Relaxed structures from a DFT study of hexafluoroacetylacetone (enol) adsorbed on α-cristobalite SiO2(101) with 2.4 OSiMe3 and 2.4 OH per nm²

They can include metastable forms and reference structures, such as a clean host or a free molecule. Learned potentials proposed many of the starting structures, and made any amorphous part.

A slab (C17F6H50O66Si36), relaxed in r2SCAN+rVV10 with the first 40 atoms held:
175
Lattice="12.8567 0 0 -2.0524 12.6918 0 0 0 33" pbc="T T F"
H 7.08 2.814 5
H 3.353 5.987 5
H -0.375 9.16 5
H 8.755 12.333 5
H 1.73 0.184 5.474
H 10.859 3.357 5.474
H 7.132 6.53 5.474
H 3.405 9.703 5.474
O 5.86 1.102 6.332
O 2.133 4.275 6.332
O 11.262 7.448 6.332
O 7.535 10.621 6.332
Si 6.589 2.542 6.355
Si 2.862 5.715 6.355
Si -0.866 8.888 6.355
Si 8.264 12.061 6.355
Si 2.254 0.294 6.843
O 9.267 0.518 6.773
Si 11.383 3.467 6.843
O 5.539 3.691 6.773
Si 7.656 6.64 6.843
O 1.812 6.864 6.773
Si 3.929 9.813 6.843
O 10.941 10.037 6.773
O 0 2.816 6.898
O 9.129 5.989 6.898
O 5.402 9.162 6.898
O 1.675 12.335 6.898
Si 5.232 0.017 7.345
O 2.383 1.84 7.29
Si 1.505 3.19 7.345
O 11.512 5.013 7.29
Si 10.634 6.363 7.345
O 7.785 8.186 7.29
Si 6.907 9.536 7.345
O 4.058 11.358 7.29
O 7.806 2.577 7.414
O 4.078 5.75 7.414
O 0.351 8.923 7.414
O 9.48 12.096 7.414
Si 9.104 1.721 7.844
Si 5.377 4.893 7.845
Si 1.647 8.07 7.837
O 10.41 2.671 7.866
O 6.683 5.844 7.865
O 2.958 9.014 7.865
Si 10.777 11.236 7.85
O -0.774 12.19 7.865
O 5.288 0.643 8.835
O 10.68 6.992 8.83
O 6.96 10.152 8.841
O 1.502 3.778 8.861
O 8.892 1.141 9.334
O 5.181 4.301 9.332
O 1.41 7.494 9.32
O 10.577 10.639 9.337
O 5.916 8.206 10.244
O 2.114 11.407 10.196
Si 4.837 0.182 10.314
O 9.675 5.046 10.269
Si 10.281 6.546 10.325
Si 6.532 9.696 10.328
O 0.467 1.903 10.384
Si 1.119 3.379 10.386
O 3.641 6.957 10.596
O 11.075 0.593 10.727
O 7.388 3.816 10.717
Si 9.571 1.162 10.798
Si 5.864 4.336 10.795
Si 2.15 7.543 10.751
O -0.107 10.091 10.754
Si -1.614 10.669 10.811
O 3.73 1.203 10.892
O 9.143 7.539 10.895
O 5.409 10.705 10.899
O 0.048 4.417 11.012
Si 5.093 7.236 11.248
O 6.101 0.198 11.317
O 2.438 3.439 11.318
Si 8.873 4.081 11.293
O 11.569 6.642 11.285
O 7.792 9.75 11.333
Si 1.389 10.428 11.266
Si 12.537 0.876 11.362
O 9.63 2.661 11.417
O 5.88 5.836 11.404
O 2.228 9.048 11.351
O -1.546 12.176 11.393
O 8.698 0.22 11.768
Si 3.653 2.51 11.842
O 5.029 3.356 11.759
O 1.318 6.622 11.767
O 10.366 9.731 11.787
Si 5.304 12.015 11.842
Si -0.055 5.778 11.88
Si 9.021 8.837 11.856
O 4.971 7.87 12.734
O 8.859 4.732 12.788
H 4.577 8.744 12.827
O 1.413 11.088 12.751
O 12.47 1.4 12.888
H 8.516 5.629 12.881
H 1 11.951 12.864
H 11.83 2.057 13.182
O 8.754 8.302 13.35
O 3.426 2.021 13.357
O -0.283 5.505 13.445
O 5.101 11.542 13.364
H -0.01 8.619 13.47
H 5.801 1.657 13.738
H 7.558 1.814 13.789
H 11.183 8.22 13.89
H 3.979 5.039 13.976
H 8.687 11.339 14.068
H 1.04 3.813 14.241
C -0.651 8.22 14.262
C 6.681 1.472 14.35
H 2.344 6.983 14.365
H 5.352 4.091 14.543
H 6.051 9.586 14.501
H 10.233 10.633 14.537
Si 3.246 2.819 14.816
H 8.816 4.026 14.774
C 4.312 4.348 14.755
Si -0.062 6.525 14.751
Si 8.44 8.985 14.844
C 9.174 10.693 14.804
Si 4.871 12.371 14.792
O 10.257 2.822 14.945
H 0.902 2.216 14.963
C 1.442 3.163 15.016
H 6.249 7.897 14.962
H -0.587 8.919 15.1
C 6.61 8.911 15.148
H 2.55 11.548 15.063
H 6.607 2.093 15.245
C 1.731 6.69 15.22
H 9.298 0.063 15.315
O 8.136 4.422 15.377
H 2.149 5.778 15.641
C 3.474 11.489 15.639
H 4.288 4.891 15.703
H 3.744 10.431 15.719
H 10.798 5.567 15.831
H 9.102 11.183 15.775
F 11.916 0.96 15.883
C 6.392 12.345 15.859
H 1.24 3.613 15.99
H 1.822 7.479 15.973
C 11.831 5.741 16.135
H 8.973 6.909 16.056
H 3.167 0.754 16.166
C 3.724 1.693 16.216
C 10.218 2.607 16.151
C 9.241 7.961 16.17
H 10.325 8.041 16.181
H 6.385 9.159 16.188
H 6.67 11.362 16.233
H 4.784 1.457 16.263
H -0.581 4.778 16.388
C 8.302 4.007 16.607
H 3.286 11.863 16.647
H 8.257 0.296 16.725
C 11.286 1.688 16.793
H 11.82 6.355 17.037
C 9.264 3.166 17.063
H 8.867 8.287 17.145
H 3.451 2.183 17.156
F 6.866 5.776 17.237
F 12.193 2.442 17.446
F 6.113 3.751 17.399
C 7.21 4.522 17.53
F 10.741 0.858 17.7
H 9.295 2.91 18.11
F 7.589 4.474 18.811

A slab (C17F6H50O66Si36), relaxed in r2SCAN+rVV10 with the first 40 atoms held:
175
Lattice="12.8567 0 0 -2.0524 12.6918 0 0 0 33" pbc="T T F"
H 7.08 2.814 5
H 3.353 5.987 5
H -0.375 9.16 5
H 8.755 12.333 5
H 1.73 0.184 5.474
H 10.859 3.357 5.474
H 7.132 6.53 5.474
H 3.405 9.703 5.474
O 5.86 1.102 6.332
O 2.133 4.275 6.332
O 11.262 7.448 6.332
O 7.535 10.621 6.332
Si 6.589 2.542 6.355
Si 2.862 5.715 6.355
Si -0.866 8.888 6.355
Si 8.264 12.061 6.355
Si 2.254 0.294 6.843
O 9.267 0.518 6.773
Si 11.383 3.467 6.843
O 5.539 3.691 6.773
Si 7.656 6.64 6.843
O 1.812 6.864 6.773
Si 3.929 9.813 6.843
O 10.941 10.037 6.773
O 0 2.816 6.898
O 9.129 5.989 6.898
O 5.402 9.162 6.898
O 1.675 12.335 6.898
Si 5.232 0.017 7.345
O 2.383 1.84 7.29
Si 1.505 3.19 7.345
O 11.512 5.013 7.29
Si 10.634 6.363 7.345
O 7.785 8.186 7.29
Si 6.907 9.536 7.345
O 4.058 11.358 7.29
O 7.806 2.577 7.414
O 4.078 5.75 7.414
O 0.351 8.923 7.414
O 9.48 12.096 7.414
Si 9.103 1.725 7.835
Si 5.376 4.891 7.848
Si 1.646 8.067 7.837
O 10.412 2.67 7.865
O 6.681 5.846 7.865
O 2.955 9.015 7.867
Si 10.78 11.236 7.852
O -0.773 12.191 7.866
O 5.264 0.642 8.832
O 1.541 3.805 8.844
O 10.721 6.995 8.825
O 6.9 10.132 8.864
O 8.874 1.146 9.317
O 5.183 4.297 9.334
O 1.408 7.471 9.315
O 10.603 10.636 9.342
O 9.609 5.064 10.189
Si 4.856 0.204 10.329
O 0.522 1.875 10.284
Si 1.138 3.366 10.347
Si 10.263 6.539 10.3
O 5.836 8.25 10.332
O 2.165 11.407 10.264
Si 6.499 9.722 10.383
O 11.107 0.613 10.607
O 3.614 6.885 10.639
Si 9.612 1.193 10.748
O 7.374 3.773 10.736
Si 5.862 4.33 10.802
Si 2.125 7.489 10.756
O 9.146 7.572 10.823
O -0.084 10.123 10.802
Si -1.605 10.671 10.825
O 3.74 1.213 10.91
O 0.022 4.374 10.942
O 5.431 10.747 11.041
O 6.153 0.279 11.277
Si 12.555 0.89 11.272
O 9.688 2.699 11.349
O 2.417 3.434 11.327
Si 8.871 4.091 11.256
O 11.517 6.574 11.313
Si 5.058 7.208 11.295
O 2.236 8.999 11.342
O 7.797 9.745 11.344
Si 1.429 10.399 11.292
O 5.916 5.842 11.386
O -1.566 12.18 11.409
O 8.77 0.264 11.745
O 4.995 3.391 11.779
O 1.261 6.588 11.768
Si 9.03 8.827 11.839
O 10.376 9.725 11.795
Si 3.638 2.516 11.864
Si -0.089 5.703 11.86
Si 5.338 12.127 11.889
O 8.899 4.754 12.739
O 12.429 1.499 12.767
O 4.912 7.764 12.812
O 1.515 10.975 12.814
H 12.024 2.364 12.879
H 8.485 5.616 12.856
H 4.282 8.469 12.991
H 0.98 11.727 13.087
H 7.521 2.338 13.342
O 8.81 8.22 13.307
O 3.385 2.029 13.374
O -0.3 5.293 13.397
O 5.119 11.916 13.466
H 11.245 8.198 13.747
H 0.152 8.281 13.701
H 5.882 1.974 13.872
H 3.24 5.114 13.92
H 9.934 0.469 14.175
C 6.926 1.978 14.184
H 5.959 9.448 14.183
H 7.308 10.573 14.215
C -0.707 7.979 14.311
H 4.816 4.459 14.373
H 6.494 6.495 14.418
H 0.67 3.326 14.503
H 2.146 10.262 14.489
Si 7.508 0.291 14.713
C 3.765 4.516 14.67
C 6.862 9.718 14.724
Si 3.078 2.792 14.829
Si -0.509 6.189 14.79
Si 8.085 8.337 14.8
O 2.809 9.62 14.854
H 0.924 1.649 14.991
H 7.044 2.709 14.989
H 10.038 5.359 15.009
C 9.334 0.427 15.087
C 1.253 2.677 15.157
H 7.971 5.867 15.182
C 7.27 6.703 15.158
H -0.709 8.612 15.201
H 1.863 6.548 15.334
O 0.711 11.325 15.37
H 9.503 1.364 15.626
H 3.719 5.055 15.617
C 10.918 5.377 15.653
F 4.152 7.601 15.722
H 6.578 10.042 15.726
H 7.663 12.309 15.708
H 9.869 9.708 15.815
H 11.19 4.337 15.858
C 1.004 6.136 15.866
H 3.478 12.202 15.966
H 6.779 6.741 16.135
C 9.363 8.776 16.08
C 2.615 9.351 16.12
H 3.663 0.848 16.227
C 3.942 1.902 16.212
H 5.026 1.973 16.156
H 1.027 2.935 16.194
H 1.27 5.142 16.218
H 10.121 8.008 16.221
C 4.536 12.34 16.194
C 0.724 10.83 16.487
H 4.946 11.383 16.514
H 10.656 5.846 16.603
H 0.819 6.763 16.743
C 3.673 8.4 16.672
C 1.656 9.844 16.946
H 6.659 0.339 17.037
H 8.867 8.935 17.042
F -1.179 12.164 17.003
H 3.625 2.341 17.163
F 4.707 9.098 17.18
C -0.323 11.297 17.525
F 3.186 7.647 17.665
H 1.617 9.496 17.968
F -1.015 10.243 17.997
F 0.29 11.88 18.572

A slab (C17F6H50O66Si36), relaxed in r2SCAN+rVV10 with the first 40 atoms held:
175
Lattice="12.8567 0 0 -2.0524 12.6918 0 0 0 33" pbc="T T F"
H 7.08 2.814 5
H 3.353 5.987 5
H -0.375 9.16 5
H 8.755 12.333 5
H 1.73 0.184 5.474
H 10.859 3.357 5.474
H 7.132 6.53 5.474
H 3.405 9.703 5.474
O 5.86 1.102 6.332
O 2.133 4.275 6.332
O 11.262 7.448 6.332
O 7.535 10.621 6.332
Si 6.589 2.542 6.355
Si 2.862 5.715 6.355
Si -0.866 8.888 6.355
Si 8.264 12.061 6.355
Si 2.254 0.294 6.843
O 9.267 0.518 6.773
Si 11.383 3.467 6.843
O 5.539 3.691 6.773
Si 7.656 6.64 6.843
O 1.812 6.864 6.773
Si 3.929 9.813 6.843
O 10.941 10.037 6.773
O 0 2.816 6.898
O 9.129 5.989 6.898
O 5.402 9.162 6.898
O 1.675 12.335 6.898
Si 5.232 0.017 7.345
O 2.383 1.84 7.29
Si 1.505 3.19 7.345
O 11.512 5.013 7.29
Si 10.634 6.363 7.345
O 7.785 8.186 7.29
Si 6.907 9.536 7.345
O 4.058 11.358 7.29
O 7.806 2.577 7.414
O 4.078 5.75 7.414
O 0.351 8.923 7.414
O 9.48 12.096 7.414
Si 9.104 1.724 7.834
Si 5.376 4.892 7.848
Si 1.647 8.068 7.84
O 10.412 2.67 7.865
O 6.681 5.846 7.865
O 2.956 9.014 7.866
Si 10.778 11.235 7.851
O -0.773 12.189 7.866
O 5.275 0.639 8.834
O 1.544 3.806 8.844
O 10.722 6.996 8.825
O 6.902 10.12 8.867
O 8.874 1.143 9.314
O 5.181 4.297 9.335
O 1.408 7.493 9.327
O 10.58 10.641 9.34
O 9.593 5.07 10.178
Si 4.86 0.189 10.325
O 0.515 1.869 10.269
Si 1.133 3.359 10.341
Si 10.255 6.541 10.297
O 2.173 11.392 10.251
O 5.846 8.245 10.369
Si 6.503 9.72 10.389
O 11.102 0.609 10.618
Si 9.608 1.195 10.747
O 7.367 3.779 10.748
O 3.599 6.924 10.668
Si 5.852 4.33 10.806
Si 2.104 7.512 10.78
O 9.142 7.581 10.818
O -0.095 10.123 10.753
Si -1.613 10.67 10.816
O 3.731 1.192 10.899
O 0.016 4.366 10.934
O 5.432 10.755 11.02
O 6.139 0.268 11.298
Si 12.556 0.889 11.268
O 9.689 2.704 11.336
O 2.41 3.418 11.326
Si 8.87 4.095 11.252
O 11.504 6.562 11.316
Si 5.046 7.216 11.329
O 7.801 9.759 11.35
Si 1.399 10.42 11.29
O 5.888 5.836 11.4
O 2.183 9.011 11.403
O -1.566 12.179 11.405
O 8.758 0.277 11.747
O 4.99 3.372 11.773
O 1.246 6.581 11.77
Si 9.03 8.832 11.839
O 10.38 9.724 11.797
Si 3.634 2.498 11.851
Si -0.1 5.691 11.856
Si 5.338 12.12 11.889
O 8.92 4.751 12.736
O 12.449 1.509 12.762
O 1.401 11.086 12.779
H 12.046 2.376 12.871
H 8.504 5.61 12.865
O 4.912 7.751 12.85
H 1.054 11.984 12.858
H 4.223 8.376 13.101
O 8.806 8.22 13.303
O 3.385 1.988 13.356
H 7.591 2.307 13.41
O -0.306 5.266 13.392
O 5.146 11.878 13.464
H 0.1 8.276 13.691
H 11.198 8.125 13.776
H 5.936 1.93 13.88
H 3.361 5.057 13.963
H 9.971 0.383 14.169
C 6.97 1.927 14.225
H 6.531 6.365 14.349
C -0.734 7.943 14.319
H 5.924 9.365 14.257
H 7.272 10.489 14.332
H 4.912 4.353 14.425
H 0.733 3.327 14.515
Si 7.548 0.228 14.725
C 3.859 4.434 14.711
Si 3.123 2.729 14.832
Si -0.457 6.163 14.79
Si 8.075 8.242 14.797
C 6.832 9.608 14.801
H 1.353 10.534 14.775
O 2.782 9.33 14.931
H 0.933 1.652 15.027
H 7.062 2.64 15.05
H 8.054 5.757 15.036
C 9.377 0.354 15.086
C 7.321 6.564 15.077
C 1.299 2.67 15.177
H 10.121 5.29 15.156
H 1.941 6.566 15.193
H -0.743 8.577 15.208
O 0.71 10.973 15.391
H 9.56 1.294 15.616
H 3.816 4.963 15.664
C 11.043 5.318 15.738
H 7.703 12.236 15.711
C 1.115 6.159 15.78
F 4.493 7.531 15.836
H 6.565 9.876 15.824
H 11.345 4.282 15.918
H 9.837 9.585 15.875
H 3.541 12.056 15.952
H 3.772 0.692 16.05
H 5.066 1.89 16.142
H 6.861 6.527 16.068
C 9.34 8.639 16.101
C 2.794 9.161 16.145
C 3.987 1.755 16.157
H 1.087 2.953 16.211
H 1.412 5.181 16.152
H 10.105 7.873 16.214
C 4.588 12.238 16.198
H 5.032 11.293 16.512
H 0.964 6.81 16.647
C 0.925 10.611 16.629
H 10.838 5.778 16.706
C 3.871 8.24 16.765
H 6.671 0.23 17.049
H 3.619 2.066 17.139
H 8.836 8.754 17.065
C 1.892 9.769 17.076
F -0.378 12.473 17.28
F 4.785 8.982 17.423
F -1.252 10.503 17.482
C -0.107 11.201 17.577
F 3.337 7.395 17.665
H 1.969 9.557 18.131
F 0.304 11.141 18.848

A slab (C17F6H50O66Si36), relaxed in r2SCAN+rVV10 with the first 40 atoms held:
175
Lattice="12.8567 0 0 -2.0524 12.6918 0 0 0 33" pbc="T T F"
H 7.08 2.814 5
H 3.353 5.987 5
H -0.375 9.16 5
H 8.755 12.333 5
H 1.73 0.184 5.474
H 10.859 3.357 5.474
H 7.132 6.53 5.474
H 3.405 9.703 5.474
O 5.86 1.102 6.332
O 2.133 4.275 6.332
O 11.262 7.448 6.332
O 7.535 10.621 6.332
Si 6.589 2.542 6.355
Si 2.862 5.715 6.355
Si -0.866 8.888 6.355
Si 8.264 12.061 6.355
Si 2.254 0.294 6.843
O 9.267 0.518 6.773
Si 11.383 3.467 6.843
O 5.539 3.691 6.773
Si 7.656 6.64 6.843
O 1.812 6.864 6.773
Si 3.929 9.813 6.843
O 10.941 10.037 6.773
O 0 2.816 6.898
O 9.129 5.989 6.898
O 5.402 9.162 6.898
O 1.675 12.335 6.898
Si 5.232 0.017 7.345
O 2.383 1.84 7.29
Si 1.505 3.19 7.345
O 11.512 5.013 7.29
Si 10.634 6.363 7.345
O 7.785 8.186 7.29
Si 6.907 9.536 7.345
O 4.058 11.358 7.29
O 7.806 2.577 7.414
O 4.078 5.75 7.414
O 0.351 8.923 7.414
O 9.48 12.096 7.414
Si 9.105 1.725 7.832
Si 5.377 4.893 7.844
Si 1.649 8.064 7.843
Si 10.775 11.236 7.85
O 10.412 2.671 7.865
O 6.682 5.844 7.865
O 2.954 9.018 7.866
O -0.771 12.184 7.866
O 5.268 0.648 8.834
O 1.565 3.802 8.844
O 10.69 6.995 8.835
O 6.899 10.124 8.86
O 8.884 1.132 9.307
O 5.175 4.297 9.327
O 1.452 7.462 9.327
O 10.551 10.646 9.336
O 0.53 1.843 10.229
O 9.614 5.053 10.189
O 2.169 11.366 10.19
Si 4.861 0.16 10.314
Si 1.158 3.328 10.333
Si 10.265 6.529 10.322
O 5.902 8.194 10.334
Si 6.514 9.69 10.376
O 11.114 0.594 10.628
Si 9.614 1.169 10.741
O 7.381 3.764 10.707
O 3.634 6.918 10.746
O -0.117 10.112 10.69
Si 5.862 4.301 10.788
Si 2.131 7.485 10.792
Si -1.631 10.667 10.804
O 3.722 1.119 10.943
O 0.042 4.329 10.933
O 9.166 7.543 10.927
O 5.427 10.704 11.013
Si 8.874 4.069 11.242
Si 1.379 10.392 11.203
O 6.135 0.209 11.29
Si 12.575 0.884 11.255
O 9.691 2.677 11.335
O 2.43 3.361 11.325
O 11.543 6.53 11.307
Si 5.107 7.213 11.35
O 7.824 9.761 11.315
O 5.889 5.79 11.425
O 2.153 8.997 11.379
O -1.552 12.17 11.401
O 8.757 0.232 11.714
O 5.024 3.301 11.73
O 1.271 6.545 11.773
O 10.39 9.722 11.804
Si 3.658 2.452 11.863
Si -0.073 5.652 11.857
Si 9.027 8.848 11.881
Si 5.342 12.069 11.877
O 12.506 1.534 12.737
O 8.906 4.711 12.733
O 1.381 11.056 12.71
H 12.109 2.405 12.835
O 5.099 7.959 12.771
H 1.109 11.973 12.836
H 8.362 5.486 12.904
H 7.611 2.272 13.185
O 3.446 1.991 13.393
O -0.273 5.197 13.385
O 8.759 8.376 13.384
O 5.163 11.87 13.463
H 2.974 5.091 13.564
H 4.607 7.721 13.57
H -0.071 8.171 13.681
H 11.038 7.942 13.785
H 6.043 1.963 13.922
H 4.654 4.657 13.932
H 2.136 10.265 13.861
H 8.024 12.364 14.014
C 7.118 1.957 14.106
H 6.65 6.278 14.093
C 3.632 4.653 14.321
C -0.883 7.81 14.323
H 5.974 9.568 14.352
H 9.956 1.339 14.546
O 2.608 9.627 14.477
Si 7.726 0.275 14.626
H 0.704 3.205 14.579
C 9.598 0.325 14.746
Si 3.161 2.91 14.77
Si -0.525 6.05 14.799
H 7.346 2.716 14.861
Si 8.018 8.209 14.861
H 10.109 5.009 15.039
H 8.061 5.726 15.03
C 7.29 6.496 14.952
H 1.128 1.585 15.122
C 6.761 9.543 15.103
H 7.266 10.509 15.107
C 1.378 2.644 15.227
H 3.625 5.302 15.193
H -0.91 8.454 15.201
H 1.8 6.649 15.307
F 1.63 12.044 15.271
O 4.222 7.592 15.444
H 9.956 0.038 15.738
C 10.993 5.101 15.672
C 2.398 9.86 15.74
H 6.657 6.408 15.838
F 0.155 10.574 15.849
H 11.361 4.089 15.867
C 1.006 6.135 15.851
H 5.275 2.39 16.01
H 6.303 9.412 16.087
H 9.79 9.39 16.128
C 1.416 10.98 16.067
C 4.206 2.375 16.214
H 1.385 5.17 16.185
H 10.022 7.642 16.249
C 9.274 8.431 16.219
C 4.917 12.458 16.246
H 3.832 12.562 16.228
H 1.184 2.933 16.262
C 3.822 8.023 16.513
H 5.166 11.426 16.498
H 3.937 1.39 16.594
H 10.702 5.535 16.63
H 0.77 6.731 16.739
C 2.951 9.136 16.748
H 7.343 0.408 17.048
H 4.018 3.095 17.018
H 8.746 8.428 17.177
F 1.504 11.388 17.334
F 4.56 6.008 17.547
C 4.344 7.303 17.785
H 2.705 9.402 17.764
F 5.516 7.854 18.162
F 3.499 7.398 18.824

A slab (C17F6H50O66Si36), relaxed in r2SCAN+rVV10 with the first 40 atoms held:
175
Lattice="12.8567 0 0 -2.0524 12.6918 0 0 0 33" pbc="T T F"
H 7.08 2.814 5
H 3.353 5.987 5
H -0.375 9.16 5
H 8.755 12.333 5
H 1.73 0.184 5.474
H 10.859 3.357 5.474
H 7.132 6.53 5.474
H 3.405 9.703 5.474
O 5.86 1.102 6.332
O 2.133 4.275 6.332
O 11.262 7.448 6.332
O 7.535 10.621 6.332
Si 6.589 2.542 6.355
Si 2.862 5.715 6.355
Si -0.866 8.888 6.355
Si 8.264 12.061 6.355
Si 2.254 0.294 6.843
O 9.267 0.518 6.773
Si 11.383 3.467 6.843
O 5.539 3.691 6.773
Si 7.656 6.64 6.843
O 1.812 6.864 6.773
Si 3.929 9.813 6.843
O 10.941 10.037 6.773
O 0 2.816 6.898
O 9.129 5.989 6.898
O 5.402 9.162 6.898
O 1.675 12.335 6.898
Si 5.232 0.017 7.345
O 2.383 1.84 7.29
Si 1.505 3.19 7.345
O 11.512 5.013 7.29
Si 10.634 6.363 7.345
O 7.785 8.186 7.29
Si 6.907 9.536 7.345
O 4.058 11.358 7.29
O 7.806 2.577 7.414
O 4.078 5.75 7.414
O 0.351 8.923 7.414
O 9.48 12.096 7.414
Si 9.103 1.722 7.83
Si 5.377 4.891 7.849
Si 1.648 8.068 7.84
O 10.41 2.671 7.867
O 6.681 5.845 7.866
O 2.957 9.015 7.866
Si 10.777 11.234 7.858
O -0.773 12.187 7.864
O 5.275 0.622 8.843
O 1.543 3.823 8.838
O 10.665 7.001 8.83
O 6.945 10.149 8.847
O 8.866 1.11 9.296
O 5.186 4.293 9.337
O 1.419 7.491 9.326
O 10.581 10.652 9.355
O 0.458 1.886 10.194
O 9.53 5.107 10.214
Si 4.812 0.191 10.327
Si 1.096 3.368 10.322
Si 10.212 6.573 10.319
O 5.83 8.252 10.253
Si 6.494 9.724 10.339
O 2.088 11.413 10.258
O 11.074 0.567 10.646
Si 9.588 1.176 10.732
O 3.6 6.938 10.697
O 7.339 3.76 10.808
Si 5.831 4.336 10.819
Si 2.102 7.528 10.786
O -0.144 10.112 10.831
O 3.712 1.238 10.87
O -0.018 4.378 10.923
O 9.126 7.612 10.899
Si -1.651 10.693 10.852
O 5.395 10.768 10.907
Si 12.539 0.916 11.24
O 6.072 0.243 11.336
O 9.7 2.697 11.27
O 2.349 3.412 11.338
Si 8.859 4.076 11.265
O 11.49 6.584 11.299
Si 5.075 7.248 11.275
Si 1.362 10.429 11.328
O 5.889 5.856 11.383
O 2.175 9.031 11.388
O 7.73 9.763 11.369
O -1.572 12.215 11.409
O 8.686 0.31 11.741
O 4.935 3.419 11.796
Si -0.121 5.712 11.842
O 1.233 6.59 11.759
O 10.305 9.788 11.838
Si 5.306 12.092 11.832
Si 3.593 2.516 11.853
Si 8.97 8.874 11.908
O 12.471 1.638 12.689
H 12.175 2.554 12.714
O 8.969 4.638 12.781
O 5.038 7.864 12.776
O 1.423 11.068 12.82
H 4.669 8.744 12.901
H 8.463 5.42 13.021
H 1.019 11.93 12.959
O 3.351 1.979 13.349
O -0.333 5.298 13.379
O 8.7 8.335 13.392
O 5.155 11.684 13.384
H 7.372 2.053 13.613
H -0.179 8.374 13.616
F 8.623 11.961 13.618
H 9.666 1.64 13.734
H 6.65 6.042 13.932
H 10.983 7.99 13.925
H 5.711 1.609 13.976
H 3.736 4.939 14.234
C -0.872 7.942 14.346
C 6.728 1.608 14.374
H 0.839 3.553 14.408
H 6.509 9.965 14.405
H 5.134 3.993 14.734
H 2.085 6.766 14.709
C 9.947 1.798 14.773
H 10.946 2.234 14.801
Si -0.323 6.22 14.778
C 7.257 6.255 14.815
Si 7.949 7.991 14.837
Si 5.163 12.561 14.781
Si 3.096 2.621 14.871
H 8.008 5.473 14.949
C 8.899 12.2 14.912
H 0.769 1.891 14.996
C 4.085 4.197 14.957
F 10.156 12.657 14.99
C 1.275 2.85 15.118
H 5.59 8.643 15.135
C 6.545 9.17 15.149
H 9.254 2.5 15.234
H -0.849 8.586 15.228
H 6.752 2.254 15.254
C 9.948 0.493 15.549
H 10.428 5.161 15.533
C 1.399 6.375 15.465
F 8.869 11.015 15.545
H 3.068 11.542 15.529
O 6.646 12.499 15.522
H 6.579 6.178 15.671
H 1.804 5.44 15.843
H 4.037 4.657 15.948
C 11.431 5.28 15.947
H 3.229 0.408 15.965
C 4.067 11.652 15.955
H 1.08 3.212 16.131
H 11.845 4.28 16.096
H 6.67 9.629 16.131
H 4.465 10.649 16.119
H 4.737 1.294 16.215
C 3.657 1.397 16.15
H 9.915 7.286 16.172
C 9.171 8.076 16.234
H 1.383 7.091 16.292
H 9.691 9.03 16.296
H 11.35 5.754 16.927
H 3.977 12.145 16.924
C 10.364 0.73 16.977
H 11.09 1.511 17.149
H 3.297 1.723 17.13
H 6.65 11.657 17.104
H 8.622 7.937 17.17
C 9.919 0.031 18.025
O 6.978 11.719 18.023
C 10.388 0.315 19.43
F 11.302 1.295 19.471
F 8.887 11.912 19.98
F 9.362 0.682 20.217
